Relaxed surfaces of PdBa2 (P4/mmm)

Miller indices refer to the conventional cell with roughly a = 4.4 Å, c = 6.2 Å. A slab's termination, or an adsorbate's site, needn't be the most stable one. Unless it was free, the lattice is the bulk crystal's, which may come from another functional.

A (110) slab (10 Ba and 5 Pd atoms), relaxed in PBEsol:
15
Lattice="6.1632 0 0 0 6.3416 0 0 0 28.4832" pbc="T T F"
Ba 3.082 3.171 7.749
Ba 0 0 7.986
Pd 0 3.171 7.996
Pd 0 0 11.063
Ba 3.082 0 11.093
Ba 0 3.171 11.056
Ba 0 0 14.242
Pd 0 3.171 14.242
Ba 3.082 3.171 14.242
Pd 0 0 17.42
Ba 3.082 0 17.391
Ba 0 3.171 17.427
Ba 0 0 20.497
Pd 0 3.171 20.487
Ba 3.082 3.171 20.734

A (001) slab (6 Ba and 3 Pd atoms), relaxed in PBEsol with the first 3 atoms held:
9
Lattice="4.4842 0 0 0 4.4842 0 0 0 31.208" pbc="T T F"
Pd 0 0 14.063
Ba 2.242 2.242 14.063
Ba 0 0 17.145
Ba 2.242 2.242 7.753
Pd 0 0 8.032
Ba 0 0 10.96
Ba 2.242 2.242 20.214
Pd 0 0 20.274
Ba 0 0 23.225

A (100) slab (12 Ba and 6 Pd atoms), relaxed in PBEsol:
18
Lattice="4.4842 0 0 0 12.3264 0 0 0 29.2526" pbc="T T F"
Ba 2.242 0 7.999
Pd 0 0 9.976
Ba 0 3.227 9.985
Ba 0 9.099 9.985
Pd 0 6.163 10.535
Ba 2.242 0 12.235
Ba 2.242 6.163 12.546
Pd 0 0 14.484
Ba 0 3.082 14.626
Ba 0 9.245 14.626
Pd 0 6.163 14.769
Ba 2.242 0 16.706
Ba 2.242 6.163 17.018
Pd 0 0 18.717
Ba 0 2.936 19.267
Pd 0 6.163 19.277
Ba 0 9.39 19.267
Ba 2.242 6.163 21.253

A (210) slab (32 Ba and 16 Pd atoms), relaxed in PBEsol:
48
Lattice="6.1632 0 0 0 20.0539 0 0 0 31.8431" pbc="T T F"
Ba 3.082 0.224 7.832
Pd 0 0.234 8.076
Ba 0 13.194 8.997
Ba 0 3.048 9.069
Ba 3.082 6.047 9.743
Ba 3.082 16.205 9.794
Pd 0 16.021 9.883
Pd 0 5.991 10.048
Ba 0 19.103 10.875
Ba 0 8.942 11.026
Pd 0 11.991 11.765
Ba 3.082 11.99 11.891
Pd 0 2.01 11.987
Ba 3.082 2.045 11.992
Ba 0 15.05 12.823
Ba 0 5.015 12.972
Pd 0 18.063 13.861
Ba 3.082 18.103 13.885
Ba 3.082 7.918 13.992
Pd 0 8.026 13.969
Ba 0 11.045 14.87
Ba 0 0.994 14.98
Ba 3.082 14.116 15.824
Pd 0 14.051 15.858
Ba 3.082 3.933 16.02
Pd 0 3.997 15.985
Ba 0 17.055 16.863
Ba 0 7.003 16.973
Pd 0 10.022 17.875
Ba 3.082 10.131 17.851
Pd 0 20.039 17.982
Ba 3.082 19.999 17.958
Ba 0 13.033 18.871
Ba 0 2.999 19.02
Pd 0 16.038 19.856
Ba 3.082 16.003 19.851
Ba 3.082 6.059 19.952
Pd 0 6.058 20.078
Ba 0 9.107 20.817
Ba 0 19 20.968
Pd 0 12.058 21.795
Ba 3.082 1.844 22.049
Pd 0 2.028 21.96
Ba 3.082 12.001 22.1
Ba 0 4.854 22.846
Ba 0 15.001 22.774
Pd 0 17.814 23.767
Ba 3.082 17.824 24.011
